Relaxed structures: β-AlIn0.25Ga0.75O3/β-AlGaO3 on β-Ga2O3(−201)

Each layer is strained to the substrate's lattice, and an alloy is one ordered cell. In a superlattice, the layers' middles were held while the interfaces relaxed.

A superlattice of the two layers (Al24Ga21In3O72), relaxed in r2SCAN:
120
Lattice="14.7367 0 0 0 3.039 0 5.9862 0 27.5786" pbc="T T T"
O 3.319 0 0.937
O 13.024 0 0.913
O 5.703 1.52 0.926
O 10.677 1.52 0.929
O 8.274 0 1.139
O 0.884 1.52 1.152
Ga 14.709 0 1.684
Ga 7.379 1.52 1.692
Ga 3.438 0 2.811
Ga 10.812 1.52 2.805
O 9.915 0 3.371
O 2.546 1.52 3.378
O 5.116 0 3.593
O 14.851 0 3.568
O 7.49 1.52 3.57
O 12.485 1.52 3.592
Al 13.173 0 4.516
Al 5.802 1.52 4.516
Al 8.458 0 4.564
Al 1.09 1.52 4.564
O 1.771 0 5.494
O 6.775 0 5.516
O 9.14 1.52 5.494
O 14.144 1.52 5.516
O 11.72 0 5.71
O 4.352 1.52 5.71
Ga 3.45 0 6.256
Ga 10.819 1.52 6.256
Ga 6.899 0 7.387
Ga 14.267 1.52 7.387
O 13.366 0 7.932
O 5.997 1.52 7.932
O 3.574 0 8.126
O 8.578 0 8.148
O 10.942 1.52 8.126
O 15.946 1.52 8.148
Al 11.888 0 9.089
Al 16.628 0 9.079
Al 4.541 1.52 9.084
Al 9.259 1.52 9.079
O 2.873 1.52 10.022
O 12.558 1.52 10.022
O 5.211 0 10.061
O 10.211 0 10.053
O 7.79 1.52 10.248
O 15.176 0 10.288
Ga 6.903 0 10.825
Ga 14.227 1.52 10.759
Ga 10.297 0 11.918
Ga 3.194 1.52 11.855
O 17.067 0 12.402
O 9.421 1.52 12.459
O 14.179 1.52 12.617
O 7.1 0 12.689
O 4.803 1.52 12.721
O 11.9 0 12.776
In 15.351 0 13.627
Al 5.453 0 13.662
Al 8.058 1.52 13.686
Al 12.533 1.52 13.715
O 6.401 1.52 14.621
O 8.735 0 14.651
O 13.444 0 14.71
O 16.112 1.52 14.819
O 4.001 0 14.87
O 11.092 1.52 14.919
Ga 17.824 1.52 15.397
Al 10.328 0 15.454
Ga 6.647 1.52 16.464
Ga 13.72 0 16.555
O 5.779 0 17.006
O 12.857 1.52 17.097
O 17.679 1.52 17.249
O 10.522 0 17.254
O 8.248 1.52 17.328
O 15.336 0 17.403
In 4.086 0 18.273
Al 8.898 0 18.268
Al 11.48 1.52 18.281
Al 15.977 1.52 18.331
O 9.838 1.52 19.221
O 12.159 0 19.264
O 16.893 0 19.327
O 7.456 0 19.485
O 4.844 1.52 19.462
O 14.534 1.52 19.545
Ga 6.559 1.52 20.032
Al 13.761 0 20.072
Ga 10.098 1.52 21.07
Ga 17.167 0 21.176
O 9.231 0 21.628
O 16.311 1.52 21.735
O 13.968 0 21.886
O 6.403 1.52 21.888
O 18.782 0 22.041
O 11.689 1.52 21.965
In 7.56 0 22.941
Al 12.35 0 22.897
Al 14.938 1.52 22.951
Al 19.429 1.52 22.963
O 15.627 0 23.889
O 13.281 1.52 23.91
O 5.628 0 23.985
O 10.915 0 24.108
O 8.342 1.52 24.126
O 17.999 1.52 24.198
Al 17.212 0 24.701
Ga 10.061 1.52 24.718
Ga 5.929 0 25.839
Ga 13.357 1.52 25.794
O 12.455 0 26.362
O 19.786 1.52 26.399
O 17.353 0 26.519
O 7.614 0 26.618
O 10.055 1.52 26.59
O 15.015 1.52 26.589
Al 15.701 0 27.514
Al 8.319 1.52 27.517
Al 18.329 1.52 27.546
Al 11.003 0 27.576
